Relaxed surfaces of HgZnS2 (I-42d)

Miller indices refer to the conventional cell with roughly a = 5.7 Å, c = 11.3 Å. A slab's termination, or an adsorbate's site, needn't be the most stable one. Unless it was free, the lattice is the bulk crystal's, which may come from another functional.

A (001) slab (6 Hg, 12 S and 6 Zn atoms), relaxed in r2SCAN with the first 10 atoms held:
24
Lattice="5.6839 0 0 0 5.6839 0 0 0 30.8526" pbc="T T F"
Zn 0 0 12.641
Hg 2.842 2.842 12.641
S 1.226 1.421 14.034
S 4.458 4.263 14.034
Hg 2.842 0 15.426
Zn 0 2.842 15.426
S 4.263 1.616 16.819
S 1.421 4.068 16.819
Hg 0 0 18.212
Zn 2.842 2.842 18.212
Hg 0 0 8.111
S 1.739 1.526 8.38
S 3.945 4.158 8.38
Zn 2.842 0 9.825
Hg 0 2.842 9.835
S 4.261 1.223 11.249
S 1.423 4.461 11.249
S 1.603 1.416 19.606
S 4.081 4.268 19.606
Zn 2.842 0 21.006
Hg 0 2.842 21.037
S 4.077 1.388 22.468
S 1.606 4.296 22.468
Zn 0 0 22.604
